Relaxed structures: amorphous Ge27As15Se58

A learned potential made each cell by melting and quenching, and DFT then relaxed it at 0 K.

A cell of the glass, with its volume free (As14Ge26Se56), relaxed in r2SCAN+rVV10:
96
Lattice="14.1448 0 0 0 14.1448 0 0 0 14.1448" pbc="T T T"
As 9.162 0.506 0.208
Ge 2.575 2.949 0.449
Se 6.668 4.525 0.431
Ge 11.016 11.333 0.738
As 9.757 5.93 0.778
Se 12.778 12.903 0.935
As 12.006 7.024 1.119
Se 12.349 2.65 1.211
Se 4.319 1.635 1.411
Ge 11.306 0.537 1.515
Se 6.664 10.588 1.479
As 3.066 11.04 1.627
Se 4.243 7.301 1.702
Ge 8.491 9.084 1.792
Se 7.635 0.622 2.07
Ge 6.243 6.114 2.172
Se 2.168 4.391 2.315
Ge 4.818 9.482 2.467
Se 10.386 10.228 2.749
Se 1.269 9.938 2.884
Se 12.735 5.834 3.092
Ge 4.066 3.218 3.166
Ge 11.758 3.69 3.267
Se 7.94 7.375 3.355
Se 9.406 3.817 3.516
Se 10.974 0.195 3.816
Ge 9.017 1.494 3.797
Se 0.46 1.42 3.876
Se 5.899 4.543 3.925
Se 3.133 12.996 4.159
Se 7.286 12.07 4.491
Se 4.673 9.091 4.814
Ge 1.502 11.4 4.784
Ge 2.269 0.777 5.235
Ge 13.206 2.881 5.164
Se 4.083 2.235 5.324
Se 1.978 5.617 5.252
Se 13.366 12.239 5.315
Se 12.877 8.525 5.363
Ge 6.208 10.499 5.912
Se 8.095 1.439 5.957
As 0.188 4.837 6.349
Ge 8.147 13.251 6.358
Se 10.407 5.797 6.465
Se 10.309 12.252 6.655
Ge 12.628 6.715 6.841
Se 1.827 10.369 6.822
Se 12.12 1.653 6.898
Se 8.006 9.364 7.004
Ge 13.474 10.236 7.11
Ge 13.63 13.979 7.083
Se 5.754 6.242 7.276
Se 1.728 0.425 7.5
Se 4.867 11.538 7.588
Ge 6.615 12.983 8.237
Se 2.141 7.588 8.332
Se 5.689 1.015 8.469
Ge 6.846 7.959 8.526
Se 3.245 3.825 8.731
Ge 9.777 5.444 8.734
Ge 0.912 4.336 8.792
Ge 3.938 6.084 8.777
Ge 10.835 12.517 8.947
Se 8.708 3.393 9.233
As 12.755 7.279 9.277
Se 13.085 13.236 9.263
Se 11.826 5.153 9.879
Se 8.701 7.219 9.896
As 0.847 6.48 10.033
Se 10.857 10.359 9.966
As 5.193 8.95 10.149
Se 9.394 14.02 10.085
Se 0.023 2.608 10.191
As 7.8 12.185 10.207
As 6.733 4.102 10.499
Ge 5.282 0.711 10.774
Se 4.546 6.78 10.994
Se 0.367 10.049 11.111
Se 3.015 0.222 11.177
As 12.432 11.221 11.581
Ge 1.823 2.216 11.691
Se 6.076 12.813 11.702
Se 6.931 9.394 11.771
Se 6.621 2.227 12
Ge 7.662 5.384 12.449
Se 3.115 4.014 12.5
Se 9.956 4.804 12.8
As 6.751 7.514 13.272
Se 13.244 6.199 13.379
Se 11.817 9.686 13.354
As 0.717 9.747 13.499
Se 3.128 9.926 13.609
Se 0.825 1.568 13.749
Se 9.191 12.322 13.729
Se 1.099 7.364 13.805
As 9.094 8.063 13.805

A cell of the glass, with its volume free (As16Ge28Se60), relaxed in r2SCAN+rVV10:
104
Lattice="14.6184 0 0 0 14.6184 0 0 0 14.6184" pbc="T T T"
Se 10.628 6.59 0.04
Se 3.709 10.279 0.081
Se 1.549 14.461 0.294
Se 0.215 3.522 0.437
Se 2.124 6.706 0.408
As 4.742 0.527 0.573
Se 7.071 12.795 0.591
As 0.265 8.205 0.658
Ge 13.124 1.887 0.757
As 8.692 5.525 0.989
Se 11.311 3.417 1.11
Ge 7.51 7.676 1.234
As 14.141 11.733 1.457
Se 10.531 11.822 1.525
Se 5.182 7.245 1.626
As 12.199 10.197 1.842
Ge 0.997 9.917 2.279
As 3.405 10.384 2.473
Se 13.118 0.391 2.628
Se 5.807 1.23 2.599
As 5.431 5.068 2.652
Ge 7.201 13.918 2.725
Se 2.831 12.717 2.888
Se 8.44 8.988 2.985
Ge 11.708 4.06 3.341
Se 9.299 0.089 3.359
Se 2.175 1.319 3.69
Se 14.23 4.096 3.73
Se 3.212 5.312 3.688
Se 11.249 6.33 3.736
Ge 9.922 12.336 3.938
Ge 14.484 1.661 4.02
Ge 12.768 10.617 4.192
Se 6.497 12.145 4.19
Se 7.141 5.42 4.34
Se 0.334 9.772 4.567
Ge 7.336 7.77 4.697
Ge 4.341 13.037 4.737
Ge 3.055 3.238 4.829
Se 12.255 12.855 4.795
Se 10.527 3.166 5.178
Se 5.273 8.708 5.391
Se 11.307 9.388 5.631
Se 5.102 2.732 5.81
As 10.75 5.456 5.978
Ge 5.072 0.341 6.204
Ge 14.15 3.881 6.178
Se 13.678 1.532 6.27
Se 3.781 11.393 6.422
Ge 7.588 14.579 6.741
Se 8.508 7.983 6.761
Se 1.867 3.956 6.858
Se 12.995 5.66 7.089
Se 8.008 2.452 7.22
Se 0.058 12.737 7.334
As 11.526 10.996 7.407
Se 9.25 11.821 7.436
Ge 6.309 8.446 7.543
Ge 2.37 12.591 7.872
Se 3.412 0.168 8.069
Se 5.239 6.492 8.4
Ge 1.429 1.784 8.462
Se 10.573 4.073 8.966
As 11.372 9.128 9.046
Se 6.808 13.919 9.044
Se 6.429 10.186 9.136
Se 13.778 9.096 9.2
Ge 8.995 2.289 9.328
Ge 14.393 11.396 9.322
Se 0.997 5.938 9.405
Se 2.774 9.251 9.43
Ge 8.984 13.166 9.41
Se 10.456 0.433 9.679
Ge 3.293 5.063 9.732
As 2.169 11.471 10.105
Se 2.998 2.587 10.337
Se 12.649 12.48 10.567
As 5.72 7.125 10.723
As 4.795 9.435 10.724
Se 7.201 2.738 10.853
Se 13.849 2.989 10.863
Ge 11.1 10.688 10.933
Ge 10.801 5.161 11.058
Se 9.155 6.87 11.064
Se 0.831 14.274 11.189
Se 12.729 6.478 11.359
Se 9.08 11.844 11.391
As 0.135 5.16 11.463
Ge 1.172 1.937 11.722
Se 3.964 5.979 11.886
Se 10.677 3.32 12.546
Ge 8.35 3.108 12.882
Se 11.479 9.6 13.009
Ge 9.674 8.056 13.086
Ge 14.51 13.817 13.351
Se 12.489 0.46 13.579
As 2.109 8.713 13.725
Se 14.314 11.484 13.663
As 6.686 14.599 13.701
Se 7.201 4.989 13.781
Se 7.602 8.975 13.851
Ge 1.818 2.048 14.101
Se 8.519 1.321 14.435
Se 4.062 2.738 14.401

A cell of the glass, with its volume free (As14Ge26Se56), relaxed in r2SCAN+rVV10:
96
Lattice="14.03 0 0 0 14.03 0 0 0 14.03" pbc="T T T"
Se 1.745 8.999 0.05
Se 5.925 7.431 0.305
Se 2.36 13.139 0.367
Ge 9.53 0.416 0.629
Se 7.513 13.277 0.759
Ge 1.51 1.274 0.911
Se 4.923 11.094 0.851
Se 8.79 2.821 0.953
Ge 13.983 7.718 0.955
Se 12.617 3.833 1.188
Se 12.886 11.564 1.441
Se 5.173 1.624 1.852
Se 8.156 9.112 1.997
As 11.919 8.765 2.366
Se 10.872 0.345 2.591
Ge 6.132 10.221 2.719
Se 0.674 6.44 2.814
As 9.957 10.444 2.903
Ge 12.605 5.327 3.049
Se 10.732 6.739 3.019
Se 1.539 1.7 3.274
As 9.763 2.417 3.262
Se 2.127 11.321 3.317
Ge 0.067 12.777 3.286
Ge 3.679 2.774 3.351
Se 3.729 5.177 3.375
Se 4.639 8.575 3.503
Se 6.404 12.275 3.853
Se 7.687 1.563 4.151
As 13.467 9.293 4.337
Se 12.738 3.839 4.868
Se 9.23 9.563 4.989
As 12.627 11.515 4.961
Se 4.483 2.542 5.631
Ge 2.223 11.018 5.624
As 8.747 13.984 5.633
Ge 3.95 4.866 5.737
Ge 4.783 8.432 5.868
Se 12.654 7.934 6.145
Ge 5.735 11.954 6.111
Se 11.874 0.833 6.308
Se 9.271 3.623 6.42
As 11.28 4.938 6.482
Se 2.549 8.81 6.533
Se 5.645 6.318 6.59
Se 0.189 11.536 6.73
Se 3.584 12.686 6.674
Ge 10.692 9.1 6.815
Se 1.875 5.241 6.908
Se 6.331 9.842 6.982
Se 7.006 13.623 7.237
Se 1.279 1.327 7.305
As 9.821 1.474 7.362
Se 9.076 7.624 7.788
Ge 13.125 1.897 8.012
Se 12.561 4.205 8.384
Se 11.286 10.73 8.438
Ge 2.467 4.905 9.212
Se 4.763 4.169 9.294
As 4.631 1.783 9.386
Ge 2.198 1.522 9.489
As 8.329 9.14 9.555
As 13.738 13.018 9.652
Se 2.052 7.15 9.989
Se 12.524 0.986 10.129
Se 11.805 7.136 10.118
Se 8.213 5.37 10.158
Ge 10.68 9.291 10.266
Se 1.12 3.427 10.449
Se 0.468 9.826 10.504
As 5.235 7.241 10.668
Se 1.839 13.554 10.687
Ge 8.961 13.915 10.873
As 7.65 7.433 11.24
Ge 10.266 5.693 11.287
Se 4.415 9.394 11.392
Se 7.638 1.915 11.555
Se 5.244 12.848 11.638
Ge 5.378 1.19 11.709
Ge 13.322 11.557 11.658
Se 11.186 3.546 11.776
Ge 0.94 8.036 12
Se 11.202 10.586 12.221
Ge 7.503 12.624 12.42
Se 7.922 10.261 12.58
Se 10.68 0.146 12.671
As 4.463 6.211 12.864
Se 13.432 6.534 13.018
Se 5.99 4.399 13.215
Ge 5.777 9.559 13.317
Se 9.749 6.348 13.562
Ge 4.595 2.519 13.717
Ge 0.07 12.692 13.773
Se 13.434 0.964 13.9
Se 2.369 3.261 13.915
Ge 10.628 4.186 13.986

A cell of the glass, with its volume free (As16Ge28Se60), relaxed in r2SCAN+rVV10:
104
Lattice="14.523 0 0 0 14.523 0 0 0 14.523" pbc="T T T"
As 9.083 6.922 0.047
Se 7.291 2.065 0.08
Se 0.439 6.608 0.231
Se 3.618 7.552 0.169
Ge 3.781 13.253 0.233
Ge 12.632 6.216 0.383
Se 12.194 3.87 0.75
As 7.39 8.399 1.092
Se 8.454 4.967 1.275
As 2.253 9.183 1.32
Se 1.417 2.569 1.352
Se 4.242 10.695 1.561
Ge 8.973 10.245 1.663
Ge 14.434 0.687 1.821
Se 5.027 0.008 1.964
Se 7.819 12.288 2.112
Se 11.583 13.246 2.127
Se 4.77 3.895 2.248
Ge 10.596 4.901 2.308
Se 11.573 7.109 2.337
Se 13.58 9.884 2.5
Se 0.949 13.161 2.457
Ge 14.129 3.774 2.894
Ge 13.395 12.153 3.15
Ge 3.012 2.65 3.226
Se 13.185 1.614 3.576
Se 0.251 6.822 3.833
Se 10.027 9.987 3.795
As 3.618 0.335 3.894
Se 7.525 1.604 3.903
Se 4.018 6.984 4.215
Ge 5.383 5.041 4.276
Ge 8.723 11.927 4.316
Se 10.754 4.047 4.563
Se 7.501 5.92 4.603
Ge 0.026 9.096 4.57
Se 1.764 3.662 5.035
Ge 5.56 1.351 5.095
Ge 2.088 6.047 5.149
Se 2.022 10.159 5.07
Se 9.914 13.894 5.139
As 10.765 6.354 5.357
Se 13.487 12.325 5.53
Ge 7.951 3.59 5.687
Se 6.897 9.213 5.804
As 6.841 11.635 5.896
Se 5.218 3.548 6.175
As 13.077 6.393 6.328
Se 13.019 8.806 6.395
Ge 11.351 12.663 6.55
Se 2.112 0.215 6.881
Se 6.072 0.226 7.14
Ge 1.416 11.715 7.095
As 3.751 8.203 7.246
Se 3.994 11.516 7.311
Se 10.354 10.659 7.352
Se 1.971 6.592 7.465
Ge 9.814 5.918 7.647
Se 14.486 3.236 7.812
Ge 8.274 11.725 7.923
Ge 3.964 13.913 7.879
Se 10.725 2.598 7.962
Ge 7.027 8.564 8.103
Se 12.397 13.797 8.383
As 8.838 3.946 8.515
Se 5.382 6.975 8.608
Se 12.107 6.201 8.685
Se 9.15 7.842 8.845
Ge 12.511 3.808 8.969
As 3.276 9.846 9.132
Se 0.984 10.161 9.111
Se 8.577 13.752 9.133
Se 7.004 10.477 9.508
Se 3.589 2.972 9.656
Ge 1.225 2.973 9.812
Ge 10.742 13.376 10.033
Se 4.318 13.606 10.236
Se 0.851 0.848 10.804
Se 0.742 6.593 10.774
Ge 3.207 1.012 10.977
Se 6.781 1.696 11.067
Se 11.083 11.296 11.098
Se 12.742 3.627 11.319
Se 10.936 0.555 11.691
As 0.465 4.359 11.688
Se 9.459 4.473 12.147
As 8.098 6.496 12.304
Se 3.225 10.508 12.358
Ge 7.434 3.373 12.629
Se 6.032 5.3 12.675
Ge 14.266 7.588 12.673
Se 11.939 7.005 12.794
Se 14.125 9.93 12.84
As 9.404 11.74 12.766
Ge 5.992 0.752 13.122
Se 3.671 1.403 13.287
Se 6.912 9.41 13.465
Se 6.015 12.984 13.512
As 10.235 13.95 13.68
Ge 4.629 9.562 13.997
As 1.485 10.821 13.994
Se 13.573 0.63 14.157
Se 10.571 10.327 14.371
As 12.427 12.993 14.396

A cell of the glass, with its volume free (As14Ge26Se56), relaxed in r2SCAN+rVV10:
96
Lattice="14.0578 0 0 0 14.0578 0 0 0 14.0578" pbc="T T T"
Ge 12.93 9.194 0
Se 5.975 2.667 0.364
Se 11.428 0.592 0.54
Se 3.865 5.943 0.522
Se 6.242 12.456 0.689
Ge 11.577 6.253 1.085
Ge 2.297 12.179 1.379
As 14.03 6.367 1.506
As 9.316 0.942 1.607
Ge 2.258 1.789 1.64
Se 9.87 11.166 1.651
Se 3.664 13.996 2.058
Se 13.734 8.736 2.197
Se 6.969 8.831 2.187
Se 3.342 10.187 2.234
Ge 5.674 10.79 2.304
Ge 12.919 14.053 2.292
Se 0.203 12.081 2.476
Ge 5.519 3.168 2.62
Se 0.208 1.877 2.85
Se 3.207 3.447 3.044
Se 10.113 2.712 3.057
Se 10.289 6.403 3.069
As 9.407 13.037 3.173
Se 6.749 5.01 3.436
Se 13.803 5.237 3.592
Se 6.58 1.394 3.819
Se 11.56 13.38 4.132
Ge 8.106 3.189 4.248
Se 6.034 11.904 4.364
As 12.099 6.522 4.709
Se 4.99 8.261 4.939
Se 11.505 9.793 4.99
Se 1.354 10.062 5.203
Se 2.722 13.4 5.407
Se 2.415 5.782 5.688
Se 8.698 7.149 5.92
Ge 4.915 10.461 5.888
Se 11.75 4.672 6.26
Ge 13.362 10.242 6.411
Se 8.252 3.33 6.596
Se 8.664 10.826 6.598
Se 4.463 2.622 6.669
Ge 10.094 8.927 6.732
Ge 3.945 7.206 6.763
As 2.689 11.378 6.76
Se 0.849 2.364 6.878
Ge 2.78 0.957 7.103
Ge 9.588 5.241 7.109
Ge 2.563 3.962 7.188
Se 13.12 12.499 7.166
As 6.686 10.087 7.678
Se 5.711 6.037 8.031
Se 13.452 8.507 8.039
As 6.514 13.6 7.995
Se 2.859 8.664 8.226
Se 8.72 0.138 8.714
As 11.251 8.469 8.936
Ge 7.123 7.935 9.109
Se 3.181 0.187 9.326
As 5.375 1.229 9.427
Se 2.266 4.609 9.44
Se 9.23 5.543 9.351
Ge 12.742 12.06 9.462
As 6.699 11.689 9.601
Ge 4.756 8.883 9.758
Se 10.918 10.614 9.984
Se 0.908 11.498 10.018
Ge 4.356 5.505 10.072
As 11.079 3.08 10.405
Se 4.52 11.119 10.488
Se 11.877 13.948 10.614
As 13.328 1.826 10.753
Ge 8.339 0.362 11.078
Se 5.593 3.978 11.315
Se 3.625 7.428 11.341
Se 6.022 0.208 11.565
As 11.474 5.16 11.775
Se 9.303 2.397 11.888
Se 13.872 5.057 11.856
Ge 0.646 10.945 12.303
Se 0.592 8.57 12.513
Se 7.91 9.606 12.54
Se 9.474 12.867 12.492
As 13.89 1.424 13.125
Se 2.443 12.295 13.094
Se 2.125 2.408 13.372
Se 12.642 11.437 13.354
Ge 5.708 4.875 13.57
Se 7.698 6.149 13.679
Se 10.905 8.04 13.701
Ge 4.002 8.25 13.74
Ge 6.524 8.219 13.938
Ge 8.248 11.469 13.948
Ge 13.815 3.759 14.014
Se 10.974 4.231 14.005

A cell of the glass, with its volume free (As16Ge28Se60), relaxed in r2SCAN+rVV10:
104
Lattice="14.5071 0 0 0 14.5071 0 0 0 14.5071" pbc="T T T"
Ge 5.657 9.312 0.662
As 10.34 12.205 0.703
As 12.819 12.379 0.699
Se 2.349 14.038 0.672
Se 13.053 1.2 0.866
Ge 8.834 3.175 0.92
Se 1.68 7.418 0.977
Ge 13.541 10.026 1.046
As 2.681 5.266 1.083
Se 9.051 0.893 1.221
As 4.559 12.808 1.435
Ge 3.32 1.772 1.495
As 0.691 3.833 1.507
Se 10.804 4.371 1.513
Se 6.915 11.334 1.511
Ge 7.068 6.367 1.621
Se 5.664 0.562 1.998
Se 1.098 10.78 2.073
Se 8.517 8.046 2.451
Se 12.562 8.437 2.5
Se 7.479 4.168 2.748
Ge 0.106 7.24 2.789
Se 10.33 11.016 2.915
Se 4.61 9.052 3.061
Ge 5.231 6.733 3.248
Se 14.096 4.98 3.289
Se 3.48 5.15 3.359
Se 13.121 13.897 3.548
Ge 6.939 10.032 3.634
Ge 9.798 4.34 3.671
Ge 3.658 12.815 3.912
As 6.801 0.227 4.142
Se 2.569 0.43 4.33
Ge 0.789 10.294 4.352
Ge 11.826 12.116 4.381
Se 1.037 7.98 4.828
Se 9.785 2.272 4.87
Se 13.855 2.198 5.006
Ge 8.461 7.67 5.01
Se 10.341 6.039 5.115
Se 5.744 12.797 5.125
Se 6.351 6.34 5.275
Se 2.657 11.263 5.444
Se 5.986 2.047 5.497
Se 13.36 10.866 5.695
Se 10.243 13.389 5.805
As 13.932 14.396 5.779
Ge 3.802 1.38 6.145
Se 2.84 3.544 6.453
Se 10.324 9.829 6.503
Ge 0.569 3.028 6.839
As 8.754 3.245 6.888
As 11.836 0.232 7.144
Se 14.031 5.096 7.293
Ge 8.019 9.406 7.481
Ge 10.213 11.799 7.77
As 8.593 0.996 8.039
Se 10.786 3.951 7.957
Se 2.281 7.506 8.042
Se 3.647 0.436 8.313
Se 0.19 1.366 8.536
Se 9.353 7.578 8.619
Se 3.832 10.793 8.666
As 5.651 13.602 8.686
Se 12.038 12.947 8.791
Se 8.309 11.542 9.028
Ge 0.816 5.97 9.102
As 13.138 8.781 9.153
Se 5.663 7.434 9.4
Ge 2.229 9.32 9.564
Se 0.212 10.537 9.691
As 6.751 1.071 9.77
Se 7.499 4.282 9.818
As 10.128 1.448 9.926
Ge 7.812 6.618 10.066
As 14.178 3.039 10.235
As 9.865 3.909 10.181
Se 1.798 4.218 10.342
Ge 4.216 12.397 10.376
Se 11.337 9.673 10.473
Se 13.825 6.989 10.626
Se 2.362 13.673 11.247
Se 8.474 0.269 11.274
Ge 5.064 8.108 11.556
Se 2.763 8.661 11.767
Se 0.003 1.443 11.949
Se 6.659 9.819 12.239
Se 8.637 7.124 12.309
Ge 4.963 11.457 12.515
Ge 12.234 10.356 12.565
Se 10.974 2.819 12.927
Se 13.193 12.515 12.875
Se 4.91 6.222 12.997
Ge 3.538 0.065 13.122
Se 5.757 13.599 13.272
Se 3.782 2.334 13.522
Se 7.559 3.525 13.465
Se 13.864 8.884 13.486
Ge 13.225 2.644 13.568
Ge 7.158 5.855 13.668
Se 10.103 10.354 13.718
Se 14.215 4.756 14.029
Ge 10.899 0.547 14.07
Se 3.621 10.661 14.348
